Relaxed structures from a DFT study of an O vacancy near the interface of amorphous Al2O3 on amorphous InGaZnO4

They can include metastable forms and reference structures, such as a clean host or a free molecule. Learned potentials proposed many of the starting structures, and made any amorphous part.

A periodic cell (Al104Ga40In40O315Zn40), relaxed in HSE06:
539
Lattice="11 11 0 -11 11 0 0 0 25.6374" pbc="T T T"
O 0.432 20.924 0.084
O -3.379 9.471 0.213
O 7.362 9.483 0.25
O 0.268 9.895 0.199
Ga -2.629 14.766 0.164
Ga -2.702 3.742 0.31
In 2.569 3.9 0.471
In 2.625 14.969 0.502
O 5.64 7.119 0.593
O -5.265 7.208 0.61
Zn -4.082 11.199 0.72
Zn 6.867 11.246 0.663
Zn -7.439 11.521 0.69
Zn 3.521 11.555 0.674
O 1.38 18.687 0.894
In -1.723 19.853 0.891
O -1.959 16.344 0.98
Ga -5.288 5.319 1.065
O -2.028 5.317 1.083
In -7.361 7.549 1.051
In 3.546 7.466 1.073
O 1.372 7.705 1.134
In -1.564 9.062 1.058
Ga -5.339 16.254 1.065
In -0.047 6.109 1.163
O -5.208 14.191 1.162
O 5.829 14.233 1.169
In 0.003 17.123 1.204
O 3.806 5.34 1.306
O 3.861 16.437 1.276
Zn -0.048 13.89 1.54
O -1.926 2.669 1.614
Zn -0.016 2.846 1.633
O -7.706 9.78 1.602
O 3.332 9.798 1.556
O 3.036 13.229 1.638
O -1.971 13.724 1.567
O 0.359 0.908 1.687
O 0.342 11.954 1.681
O -7.958 13.178 1.653
Zn -9.611 9.611 1.788
Zn 1.457 9.661 1.8
O 0.897 4.45 2.194
O 0.9 15.432 2.217
O -5.239 11.268 2.329
O 5.758 11.303 2.331
O 8.769 10.437 2.427
O -1.343 7.523 2.526
O -2.219 10.568 2.472
Ga -5.215 13.093 2.567
Ga 5.811 13.117 2.568
O -1.369 18.392 2.61
O -4.611 16.545 2.839
O -4.612 5.575 2.857
Zn -2.552 5.779 2.94
Zn -2.546 16.737 2.856
Ga 10.309 11.203 3.012
O -6.679 7.711 3.065
O 4.292 7.681 3.065
Ga -0.644 11.298 3.065
In 4.266 9.87 3.434
Ga 2.85 13.027 3.439
Zn -2.133 2.824 3.53
O 0.397 9.728 3.47
In -6.751 9.876 3.486
Ga -8.169 13.007 3.451
Zn -2.171 13.858 3.475
O 0.395 20.67 3.467
O 1.11 17.726 3.605
O 1.073 6.706 3.712
O -3.845 13.026 3.792
O 7.169 13.026 3.806
Ga -0.24 7.972 3.946
O -6.41 13.654 3.888
O 4.604 13.673 3.883
Ga 1.35 4.862 3.966
Zn -6.005 15.668 3.969
Zn 5.018 15.677 3.992
Ga 1.368 15.876 3.964
Ga -0.267 18.925 3.965
In -3.624 10.905 4.145
In 7.384 10.869 4.093
O 2.891 11.338 4.089
O -8.107 11.341 4.16
O -1.696 4.527 4.267
Zn 2.895 7.103 4.282
In -4.97 7.339 4.293
In 6.016 7.32 4.289
O -1.724 15.531 4.257
Zn 2.905 18.111 4.25
O -0.899 1.386 4.424
O 1.623 2.994 4.372
O -4.985 9.395 4.431
O 6.009 9.375 4.396
O 1.682 14.01 4.412
O -0.888 12.461 4.465
O 3.209 5.16 4.561
O 3.228 16.187 4.558
O -3.1 6.896 5.016
Zn -9.427 10.151 5.01
Zn 1.606 10.183 5.017
O -8.039 8.816 5.124
O 2.961 8.83 5.118
O -3.156 17.906 5.104
O 8.732 10.04 5.498
O -2.253 10.072 5.504
Ga -5.316 13.404 5.513
Ga 5.705 13.382 5.503
O -4.843 15.2 5.522
O 6.184 15.186 5.532
Zn 0.127 2.957 5.676
O -0.37 8.12 5.739
Zn 0.111 13.983 5.661
O -0.354 19.1 5.756
O 0.861 4.914 5.892
O -4.424 11.89 5.947
O 6.574 11.852 5.925
O 0.857 15.933 5.859
In -2.748 4.996 5.959
In -2.767 16.004 5.952
O -5.936 6.841 6.121
O 5.013 6.836 6.116
In 2.787 4.042 6.382
In 9.752 11.532 6.44
In 2.786 15.019 6.354
In -1.228 11.552 6.468
In -2.342 8.229 6.57
O -6.875 13.321 6.593
O 4.134 13.305 6.583
In -2.342 19.222 6.598
Zn 0.285 6.55 6.717
O -10.184 10.737 6.715
O 0.823 10.746 6.72
Zn 0.284 17.536 6.751
In -7.135 8.292 6.93
In 3.858 8.314 6.93
O -1.283 2.592 6.994
O -1.276 13.607 7.024
Zn -8.269 11.933 7.099
Zn 2.717 11.949 7.131
O 1.488 2.539 7.195
O 1.475 13.55 7.194
O -6.845 10.391 7.287
O 4.142 10.405 7.303
Zn -5.366 5.395 7.381
O -1.602 6.311 7.368
Zn -5.38 16.411 7.383
O -1.592 17.295 7.39
O 1.726 7.711 7.618
O 1.738 18.699 7.62
In -4.63 10.818 7.666
In 6.371 10.82 7.667
O -3.564 4.439 7.793
O -3.931 8.819 7.812
O 7.063 8.824 7.837
O -3.584 15.439 7.783
Ga 0.819 9.325 7.923
Ga 0.818 20.312 7.91
O 3.985 4.495 8.011
O 3.988 15.491 7.98
O -2.558 11.429 8.136
O 8.448 11.424 8.134
In -2.922 13.557 8.489
In 8.096 13.555 8.495
Ga 4.419 13.722 8.545
O 6.088 12.891 8.645
Ga -6.592 13.719 8.564
O -0.866 20.056 8.649
O -0.865 9.071 8.662
O -4.922 12.89 8.659
In 0.259 3.019 8.822
In 0.24 14.023 8.826
Zn -2.431 5.515 9.012
O -6.801 8.333 9.025
O 4.189 8.34 9.03
Zn -2.453 16.507 9.014
O -7.667 12.166 9.111
O 3.328 12.185 9.13
Ga -7.113 10.228 9.178
Ga 3.883 10.238 9.193
O -5.086 6.119 9.274
O 5.906 6.12 9.282
O -9.025 9.776 9.345
O 1.971 9.787 9.358
O -0.029 1.106 9.581
O -1.548 3.787 9.618
Zn 2.257 7.611 9.584
In -4.705 8.143 9.641
O -0.031 12.102 9.575
O -1.582 14.775 9.629
Zn 2.261 18.615 9.584
In 6.283 8.146 9.655
O -5.3 10.382 9.779
O 5.692 10.395 9.794
O 1.677 3.903 10.025
In -1.628 10.912 9.96
In 9.372 10.917 9.964
O 1.679 14.907 10.005
Ga -1.015 18.9 10.147
O -2.667 7.058 10.228
Ga -1.01 7.912 10.161
Zn -9.324 11.514 10.154
Zn 1.665 11.514 10.183
O -2.67 18.047 10.233
Ga 4.695 5.298 10.377
O 0.491 6.935 10.404
O -6.485 14.439 10.38
O 4.529 14.445 10.359
Ga 4.709 16.301 10.376
O 0.495 17.937 10.404
Zn -4.863 12.229 10.555
Zn 6.145 12.249 10.552
O -2.911 12.469 10.595
O 8.099 12.497 10.581
O 3.216 6.439 10.777
O 3.224 17.438 10.769
Ga 2.869 3.029 11.205
Ga 2.881 14.025 11.168
O -1.247 9.383 11.32
O -1.256 20.372 11.305
In 1.205 5.34 11.609
In 1.231 16.345 11.594
In -1.794 2.838 11.723
O -8.812 12.419 11.733
O 2.178 12.442 11.747
In -1.833 13.829 11.723
O -7.617 9.365 11.873
O 3.375 9.378 11.876
O -5.551 5.941 12.032
O 5.442 5.938 12.036
Zn -3.448 6.267 11.974
Ga -6.77 7.526 11.993
Ga 4.218 7.527 11.998
O -5.105 8.494 11.959
O 5.886 8.491 11.958
Zn -3.462 17.264 11.975
O -0.054 3.711 12.246
O 5.261 12.227 12.239
O -0.078 14.723 12.18
O -5.726 12.216 12.251
O -2.883 4.505 12.389
Zn -6.004 10.334 12.43
Zn 4.997 10.341 12.411
O -2.876 15.514 12.419
O 2.851 4.275 12.523
O 2.857 15.264 12.496
O -0.863 1.109 12.81
O -0.842 12.153 12.85
Ga 0.96 1.268 13.085
Ga -1.201 8.939 13.117
Ga 0.98 12.32 13.127
Ga -1.21 19.924 13.098
O -2.695 7.753 13.212
O -2.711 18.752 13.213
O 0.555 8.294 13.448
Ga -8.719 9.109 13.35
Ga 2.291 9.139 13.369
Zn 4.349 15.909 13.444
O 0.543 19.259 13.426
Zn 4.365 4.903 13.454
O 3.276 7.373 13.54
O 3.268 18.344 13.523
O 0.606 5.618 13.658
Ga -5.046 13.038 13.708
Ga 5.932 13.045 13.703
O 0.63 16.582 13.672
Ga -4.304 8.436 13.766
Ga 6.681 8.435 13.771
O -3.195 13.199 13.82
O 7.781 13.183 13.797
O -9.479 10.74 13.941
Al -0.015 14.996 13.927
Al 0.062 3.999 14.026
O 1.548 10.787 13.962
O -5.121 14.837 14.037
O 5.875 14.849 14.024
Al -3.236 4.052 14.056
O -4.737 10.187 14.082
O 6.238 10.184 14.08
Al -3.241 15.068 14.087
O 1.039 2.563 14.338
O 1.007 13.644 14.379
O -1.509 9.938 14.605
O 9.484 9.93 14.583
Al 0.662 6.986 14.667
Al 0.662 17.966 14.658
O -1.538 3.82 14.835
In -1.683 12.069 14.825
In 9.3 12.062 14.796
O -1.528 14.887 14.868
O -3.516 5.574 15.031
O -7.896 9.219 15.12
O 3.104 9.24 15.142
O -3.54 16.586 15.058
O -5.25 7.6 15.214
O 5.752 7.616 15.243
Al -7.344 7.499 15.334
Al 3.653 7.515 15.349
O 4.142 5.704 15.368
O -5.66 12.451 15.392
O 5.305 12.451 15.381
O 4.139 16.694 15.364
O -0.788 7.239 15.617
O -0.796 18.225 15.59
Al -9.059 10.422 15.685
Al 1.95 10.454 15.704
Al -4.793 10.931 15.681
Al 6.177 10.933 15.678
Al -5.154 5.666 15.817
O 1.986 6.772 15.764
O 1.983 17.766 15.761
O 3.094 3.405 15.855
O 3.061 14.415 15.885
Al -5.164 16.693 15.864
Al -1.169 19.959 16.027
Al 1.422 2.527 16.092
Al 2.471 5.05 16.105
Al -2.352 6.486 16.055
Al -1.166 8.974 16.065
Al 1.373 13.554 16.149
Al 2.477 16.062 16.148
Al -2.348 17.477 16.064
O 0.689 4.265 16.16
O -3.158 11.308 16.244
O 7.82 11.305 16.223
O -8.758 11.993 16.317
O 2.218 12.028 16.345
O -0.46 1.87 16.444
O -2.807 8.24 16.361
O 8.206 8.235 16.383
O 0.459 9.682 16.402
Al -6.385 13.761 16.432
Al 4.589 13.757 16.433
O 0.687 15.285 16.428
O 0.448 20.65 16.398
O -0.483 12.908 16.454
Al -1.154 3.573 16.656
Al -1.16 14.606 16.723
O -5.452 9.749 16.792
O 5.53 9.757 16.808
O -5.24 15.104 16.814
O 5.761 15.083 16.775
Al -4.487 8.202 16.922
Al 6.522 8.227 16.943
O -2.063 5.132 17.187
O 8.094 13.792 17.229
O -2.079 16.153 17.22
O -4.333 6.376 17.349
O -7.018 7.674 17.29
O 3.961 7.678 17.302
O -2.922 13.809 17.254
O -4.35 17.4 17.396
Al -3.699 4.3 17.613
O -8.283 10.144 17.686
O 2.715 10.181 17.709
Al -3.694 15.325 17.655
Al -6.801 9.324 17.828
Al 7.906 12.143 17.777
Al -3.086 12.158 17.79
O 2.546 5.216 17.873
Al 4.182 9.325 17.853
O -6.712 12.907 17.927
O 4.291 12.931 17.946
O 2.585 16.243 17.907
O 1.546 2.568 18.072
Al 0.975 9.594 18.115
O 1.512 13.557 18.143
Al 0.969 20.566 18.111
Al -8.374 12.034 18.151
Al 2.623 12.069 18.179
Al 2.733 6.884 18.334
Al 2.763 17.904 18.35
O -0.678 3.502 18.494
Al 1.127 15.342 18.545
Al -0.107 1.787 18.644
Al 1.147 4.308 18.595
O 1.376 7.955 18.571
O -0.812 9.086 18.57
O -0.743 14.505 18.614
O 1.375 18.93 18.576
O -0.795 20.089 18.634
O -4.253 8.474 18.703
O 6.751 8.516 18.722
O -4.506 11.525 18.652
O 6.491 11.541 18.655
O -10.119 11.207 18.833
O -1.672 11.826 18.787
O 9.335 11.803 18.751
Al -0.114 12.817 18.764
O 0.116 5.746 18.86
O 0.847 11.206 18.894
O 0.086 16.741 18.951
Al -3.781 6.76 19.125
Al -1.535 5.036 19.202
Al -3.791 17.811 19.162
O -3.519 4.724 19.319
O -2.05 6.82 19.325
Al -0.303 7.427 19.268
Al -0.307 18.432 19.321
O -3.521 15.725 19.376
Al -1.547 16.054 19.361
O -2.067 17.836 19.397
Al -5.902 12.467 19.456
Al 5.119 12.51 19.481
O -6.42 9.354 19.604
O 4.546 9.352 19.634
Al -1.495 10.303 19.657
Al 9.479 10.311 19.686
Al -4.594 9.953 19.771
Al 6.379 9.976 19.802
O 3.465 6.744 19.942
O -7.63 11.825 19.892
O 3.335 11.889 19.902
O 3.497 17.776 19.952
O 1.855 4.256 20.325
O -5.028 6.368 20.33
O 5.948 6.398 20.348
O 1.893 15.271 20.304
O 0.453 1.914 20.446
O -5.051 13.804 20.408
O -2.987 10.155 20.496
O 7.987 10.197 20.528
O 0.437 12.923 20.549
O 5.996 13.796 20.458
Al -6.111 7.759 20.691
Al 4.842 7.774 20.739
Al -10.028 11.206 20.721
O -8.964 9.748 20.818
Al 0.971 11.198 20.773
Al -4.882 15.636 20.764
Al 6.163 15.611 20.784
O -1.215 4.692 20.931
O 2.061 9.753 20.86
O -5.382 11.333 20.901
O 5.559 11.354 20.883
Al 2.948 5.468 21.033
O 0.118 7.448 20.992
Al -7.256 10.375 20.967
Al 3.748 10.475 20.954
Al 2.96 16.487 21.026
O 0.118 18.493 21.034
O -0.559 10.356 21.101
O -0.563 21.409 21.114
O -1.31 15.829 21.165
O -4.762 8.757 21.422
O 6.201 8.789 21.448
Al 1.301 3.009 21.456
Al 1.323 14.082 21.471
O 4.373 4.555 21.603
O 4.378 15.571 21.62
Al -4.459 12.685 21.719
Al 1.671 19.187 21.74
Al 0.076 5.756 21.793
Al 1.668 8.149 21.759
Al 6.589 12.657 21.832
O -7.309 8.388 21.94
O 3.601 8.235 21.996
Al 0.089 16.89 22.001
O 1.838 6.261 22.146
Al -3.373 9.55 22.102
Al 7.575 9.639 22.149
O 1.923 17.371 22.147
O -2.781 13.223 22.213
O -3.791 4.846 22.29
O 8.264 13.333 22.258
O -3.878 15.775 22.304
Al -2.111 4.181 22.38
Al -2.274 14.969 22.366
O -9.962 11.47 22.533
O -8.292 13.472 22.456
O 2.681 13.456 22.494
O 0.444 3.959 22.634
O 0.992 11.403 22.587
O 0.559 15.116 22.65
O -7.105 10.943 22.753
O 3.843 10.947 22.757
Al -0.382 10.167 22.871
Al -6.842 14.361 22.893
Al 4.134 14.373 22.902
Al -0.381 21.28 22.893
O -1.929 8.998 22.953
O 9.053 9.163 23.03
O 6.946 11.105 23.015
O -1.183 5.898 23.085
O -3.89 11.075 23.054
O -5.411 13.309 23.099
O 5.608 13.423 23.12
O 0.759 8.787 23.269
Al -8.492 11.889 23.279
Al 2.453 11.871 23.318
O 0.812 19.884 23.267
O -5.915 6.491 23.507
Al -6.714 7.994 23.535
O -0.782 17.331 23.469
O 5.012 6.408 23.556
Al 4.105 7.86 23.618
Al -4.399 5.749 23.692
Al 5.314 10.813 23.742
Al -5.614 10.886 23.716
Al -2.581 12.265 23.745
Al -4.436 16.736 23.703
Al -1.686 7.414 23.757
Al 8.707 12.74 23.882
Al -1.756 18.637 23.942
O -1.094 11.392 24.132
O -1.73 14.8 24.085
O -3.465 18.178 24.138
O -1.681 3.539 24.209
O -3.378 7.129 24.192
O 5.283 9.1 24.207
O -5.488 9.167 24.158
O 10.022 11.575 24.173
Al 0.101 3.941 24.326
Al 0.052 15.017 24.302
O -7.947 8.209 24.733
O -6.924 14.459 24.655
O 4.063 14.5 24.669
O 2.804 7.977 24.764
O -8.786 11.624 24.942
Al 1.349 19.6 24.925
Al 1.035 8.351 25.011
O 2.108 11.603 24.981
Al -5.275 13.636 25.026
Al 5.705 13.654 25.006
O -4.312 4.618 25.095
O -3.487 12.935 25.115
O -4.326 15.577 25.089
O 1.006 5.136 25.22
O -0.729 7.632 25.232
Al -4.377 8.221 25.165
Al 6.465 8.203 25.169
O -5.776 11.794 25.234
O 5.155 11.831 25.203
O 7.489 12.969 25.175
O 0.362 13.546 25.239
O 0.604 2.59 25.344
O 1.047 16.071 25.293
Al 0.368 11.742 25.441
Al 0.48 0.749 25.463
